Relaxed surfaces of NdMgNi4 (F-43m)

Miller indices refer to the conventional cell with roughly a = 7.0 Å. A slab's termination, or an adsorbate's site, needn't be the most stable one. Unless it was free, the lattice is the bulk crystal's, which may come from another functional.

A (111) slab (6 Mg, 6 Nd and 24 Ni atoms, net moment 5.4 μB), relaxed in r2SCAN with the first 16 atoms held:
36
Lattice="4.9721 0 0 0 8.6119 0 0 0 27.699" pbc="T T F"
Mg 0 0 11.82
Mg 2.486 4.306 11.82
Ni 2.486 1.435 12.305
Ni 0 5.741 12.305
Nd 0 2.871 12.835
Nd 2.486 7.177 12.835
Ni 1.225 0.707 14.364
Ni 3.747 0.707 14.364
Ni 2.486 2.891 14.364
Ni 1.261 5.013 14.364
Ni 3.711 5.013 14.364
Ni 0 7.197 14.364
Mg 0 2.871 15.879
Mg 2.486 7.177 15.879
Ni 0 0 16.365
Ni 2.486 4.306 16.365
Mg 2.486 1.474 7.895
Ni 0 2.678 8.411
Ni 2.486 7.357 8.46
Nd 2.486 4.528 8.632
Nd 0 8.336 8.64
Ni 1.275 2.157 10.299
Ni 3.697 2.157 10.299
Ni 0 4.302 10.297
Ni 2.486 0.047 10.368
Ni 1.241 6.426 10.37
Ni 3.731 6.426 10.37
Nd 2.486 1.437 16.835
Nd 0 5.742 17.068
Ni 1.269 3.495 18.331
Ni 3.703 3.495 18.331
Ni 2.486 5.762 18.283
Ni 1.29 7.982 18.33
Ni 3.682 7.982 18.33
Ni 0 1.437 18.418
Mg 2.486 1.434 19.805

A (111) slab (3 Mg, 3 Nd and 12 Ni atoms, net moment 3.4 μB), relaxed in r2SCAN with the first 8 atoms held:
18
Lattice="4.9721 0 0 -2.486 4.3059 0 0 0 27.2133" pbc="T T F"
Mg 0 0 11.334
Ni 2.486 1.435 11.82
Nd 0 2.871 12.349
Ni 1.225 0.707 13.879
Ni 3.747 0.707 13.879
Ni 2.486 2.891 13.879
Mg 0 2.871 15.394
Ni 0 0 15.879
Ni 0 2.871 8.004
Nd 0 0 8.14
Ni 2.486 0.016 9.858
Ni 1.257 2.145 9.858
Ni 3.715 2.145 9.858
Nd 2.486 1.435 16.352
Ni 0 1.45 17.91
Ni -1.23 3.581 17.91
Ni 1.23 3.581 17.91
Mg 2.486 1.435 19.304

A (100) slab (6 Mg, 6 Nd and 24 Ni atoms, net moment 5.5 μB), relaxed in r2SCAN:
36
Lattice="7.0315 0 0 0 7.0315 0 0 0 26.0673" pbc="T T F"
Mg 5.274 1.758 7.881
Ni 2.775 0.995 8.827
Ni 0.74 2.52 8.827
Ni 6.034 4.258 8.819
Ni 4.513 6.29 8.819
Nd 3.269 3.76 9.268
Nd 0.247 6.788 9.268
Ni 4.442 0.916 10.441
Ni 6.105 2.6 10.441
Ni 0.82 4.344 10.482
Ni 2.696 6.203 10.482
Mg 1.758 1.758 11.22
Mg 5.274 5.274 11.209
Ni 6.201 0.836 12.126
Ni 4.347 2.68 12.126
Ni 2.649 4.376 12.157
Ni 0.867 6.171 12.157
Nd 3.539 0 13.034
Nd 7.008 3.516 13.034
Ni 0.867 0.86 13.91
Ni 2.649 2.655 13.91
Ni 4.347 4.351 13.941
Ni 6.201 6.196 13.941
Mg 1.758 5.274 14.848
Mg 5.274 1.758 14.859
Ni 2.696 0.828 15.586
Ni 0.82 2.688 15.586
Ni 6.105 4.432 15.627
Ni 4.442 6.115 15.627
Nd 0.247 0.244 16.8
Nd 3.269 3.272 16.8
Ni 4.513 0.742 17.248
Ni 6.034 2.774 17.248
Ni 0.74 4.511 17.241
Ni 2.775 6.036 17.241
Mg 5.274 5.274 18.186

A (311) slab (5 Mg, 5 Nd and 20 Ni atoms, net moment 4.3 μB), relaxed in r2SCAN with the first 11 atoms held:
30
Lattice="4.9721 0 0 -2.486 8.2452 0 0 0 25.3292" pbc="T T F"
Ni 0 6.735 10.925
Ni 1.261 2.618 10.955
Ni 3.711 2.618 10.955
Mg 2.486 5.247 11.209
Ni 2.486 0.771 12
Nd 0 4.497 12.799
Ni 2.486 2.988 13.045
Ni -1.261 7.116 13.075
Ni 1.261 7.116 13.075
Mg 0 1.499 13.329
Ni 2.486 5.268 14.12
Ni 2.486 8.172 8.03
Nd 2.486 3.764 8.431
Mg 2.486 0.501 8.769
Ni 0 2.119 8.929
Ni -1.256 6.32 8.961
Ni 1.256 6.32 8.961
Ni 0 4.454 9.868
Nd 0 0.013 10.714
Nd 2.486 0.767 14.878
Ni 2.486 7.429 15.136
Ni 1.254 3.417 15.205
Ni 3.718 3.417 15.205
Mg 0 5.972 15.469
Ni 0 1.52 16.272
Ni -1.204 7.879 17.094
Ni 1.204 7.879 17.094
Ni 0 3.68 17.161
Nd 2.486 5.299 17.256
Mg 2.486 2.058 17.656

A (331) slab (7 Mg, 7 Nd and 28 Ni atoms, net moment 5.9 μB), relaxed in r2SCAN with the first 15 atoms held:
42
Lattice="4.9721 0 0 2.486 10.8363 0 0 0 26.596" pbc="T T F"
Ni 1.261 1.414 11.781
Ni 3.711 1.414 11.781
Ni 2.486 6.852 11.758
Mg 2.486 9.696 12.383
Ni 4.972 3.438 12.599
Nd 4.972 7.985 12.787
Ni 2.486 0.008 13.371
Ni 3.747 5.406 13.394
Ni 6.197 5.406 13.394
Mg 2.486 2.852 13.997
Ni 2.486 7.431 14.213
Nd 4.972 1.141 14.4
Ni 4.972 4 14.985
Ni 3.711 9.398 15.008
Ni 6.233 9.398 15.008
Ni 4.972 2.579 7.913
Nd 4.972 7.033 7.968
Mg 2.486 1.973 8.563
Ni 1.226 4.434 8.709
Ni 3.746 4.434 8.709
Ni 4.972 9.824 8.766
Ni 2.486 6.338 9.419
Nd 2.486 10.826 9.391
Ni 4.972 2.867 10.181
Ni 3.735 8.26 10.203
Ni 6.209 8.26 10.203
Mg 4.972 5.721 10.768
Ni 4.972 10.298 11.037
Nd 2.486 3.942 11.18
Mg 4.972 6.922 15.632
Ni 2.486 0.576 15.79
Nd 2.486 5.159 15.924
Ni 1.255 2.632 16.606
Ni 3.717 2.632 16.606
Ni 2.486 8.022 16.59
Ni 4.972 4.579 17.363
Mg 4.972 0.559 17.6
Nd 4.972 9.181 17.734
Ni 2.486 1.2 18.009
Ni 3.721 6.489 18.015
Ni 6.223 6.489 18.015
Mg 2.486 3.93 18.682

A (110) slab (5 Mg, 5 Nd and 20 Ni atoms, net moment 3.6 μB), relaxed in r2SCAN:
30
Lattice="4.9721 0 0 0 7.0315 0 0 0 27.9146" pbc="T T F"
Ni 0 2.741 8.013
Mg 2.486 2.076 8.717
Nd 0 6.957 8.802
Ni 1.245 4.389 9.189
Ni 3.727 4.389 9.189
Ni 2.486 6.178 10.236
Ni 0 2.573 10.262
Ni 1.242 0.815 11.416
Ni 3.73 0.815 11.416
Mg 0 5.295 11.435
Nd 2.486 3.462 11.53
Ni 0 2.6 12.741
Ni 2.486 6.151 12.694
Mg 2.486 1.677 13.957
Ni 1.219 4.354 13.957
Ni 3.753 4.354 13.957
Nd 0 6.998 13.957
Ni 0 2.6 15.173
Ni 2.486 6.151 15.221
Nd 2.486 3.462 16.385
Ni 1.242 0.815 16.499
Ni 3.73 0.815 16.499
Mg 0 5.295 16.479
Ni 0 2.573 17.653
Ni 2.486 6.178 17.678
Ni 1.245 4.389 18.726
Ni 3.727 4.389 18.726
Nd 0 6.957 19.113
Mg 2.486 2.076 19.198
Ni 0 2.741 19.901

A (211) slab (8 Mg, 8 Nd and 32 Ni atoms, net moment 6.6 μB), relaxed in r2SCAN with the first 18 atoms held:
48
Lattice="4.9721 0 0 0 12.179 0 0 0 26.3156" pbc="T T F"
Ni 1.225 10.649 11.379
Ni 3.747 10.649 11.379
Mg 0 1.015 12.086
Ni 2.486 2.53 12.066
Nd 0 4.06 12.086
Ni 0 8.649 12.086
Ni 1.261 6.59 12.814
Ni 3.711 6.59 12.814
Nd 2.486 0 13.522
Ni 2.486 4.589 13.522
Mg 2.486 9.134 13.522
Ni 0 10.649 13.501
Ni 1.225 2.53 14.25
Ni 3.747 2.53 14.25
Ni 2.486 6.59 14.937
Ni 0 0.529 14.957
Mg 0 5.075 14.957
Nd 0 8.119 14.957
Nd 2.486 4.268 7.604
Mg 2.486 1.152 7.815
Ni 0 2.475 7.932
Ni 2.486 8.536 8.019
Ni 1.254 6.543 8.643
Ni 3.718 6.543 8.643
Mg 0 8.885 8.772
Ni 0 4.555 9.221
Ni 2.486 10.584 9.231
Nd 0 12.066 9.184
Ni 1.284 2.551 9.914
Ni 3.688 2.551 9.914
Ni 2.486 0.526 10.608
Mg 2.486 5.05 10.608
Ni 0 6.561 10.676
Nd 2.486 8.143 10.678
Ni 1.232 10.687 15.701
Ni 3.74 10.687 15.701
Ni 0 2.469 16.313
Mg 2.486 0.99 16.403
Nd 2.486 4.1 16.478
Ni 2.486 8.62 16.467
Ni 1.205 6.594 16.987
Ni 3.767 6.594 16.987
Ni 0 4.527 17.639
Ni 2.486 10.586 17.677
Mg 0 8.88 17.924
Nd 0 12.156 18.035
Ni 1.241 2.485 18.329
Ni 3.731 2.485 18.329

A (210) slab (7 Mg, 7 Nd and 28 Ni atoms, net moment 5.9 μB), relaxed in r2SCAN with the first 16 atoms held:
42
Lattice="7.0315 0 0 -3.5158 7.8615 0 0 0 26.5486" pbc="T T F"
Mg 1.758 0.786 11.303
Ni 0.866 3.532 11.68
Ni 2.649 7.452 11.702
Nd 0 6.289 12.089
Ni 4.382 1.185 12.499
Ni 2.649 5.127 12.477
Mg -1.758 3.931 12.876
Ni 2.649 2.735 13.274
Ni -2.649 6.677 13.252
Nd 0 1.572 13.662
Ni 2.649 0.41 14.049
Ni 0.866 4.329 14.072
Mg 1.758 7.075 14.448
Ni 4.382 1.96 14.824
Ni -0.866 5.879 14.847
Nd 3.516 4.717 15.234
Ni 2.728 3.452 8.019
Mg 5.434 2.845 8.136
Ni 2.674 1.196 8.792
Ni 4.269 5.104 8.773
Nd 3.519 7.844 8.797
Mg 1.417 5.366 9.335
Ni 0.849 2.705 9.383
Ni -0.968 6.729 9.469
Ni 4.417 0.336 10.12
Ni -0.874 4.33 10.137
Nd 3.5 3.182 10.572
Ni -0.861 1.942 10.859
Ni 4.357 5.968 10.967
Ni -0.84 3.528 15.63
Ni -2.627 7.462 15.6
Mg 1.746 2.336 16.01
Ni 6.144 1.152 16.363
Ni 0.813 5.062 16.352
Nd 3.588 0.068 17.06
Ni 4.409 2.881 17.101
Ni 2.629 6.618 17.151
Ni 0.82 0.352 17.76
Ni 2.588 4.225 17.785
Mg -1.998 5.568 17.916
Nd -0.11 2.973 18.432
Ni 0.786 5.602 18.552
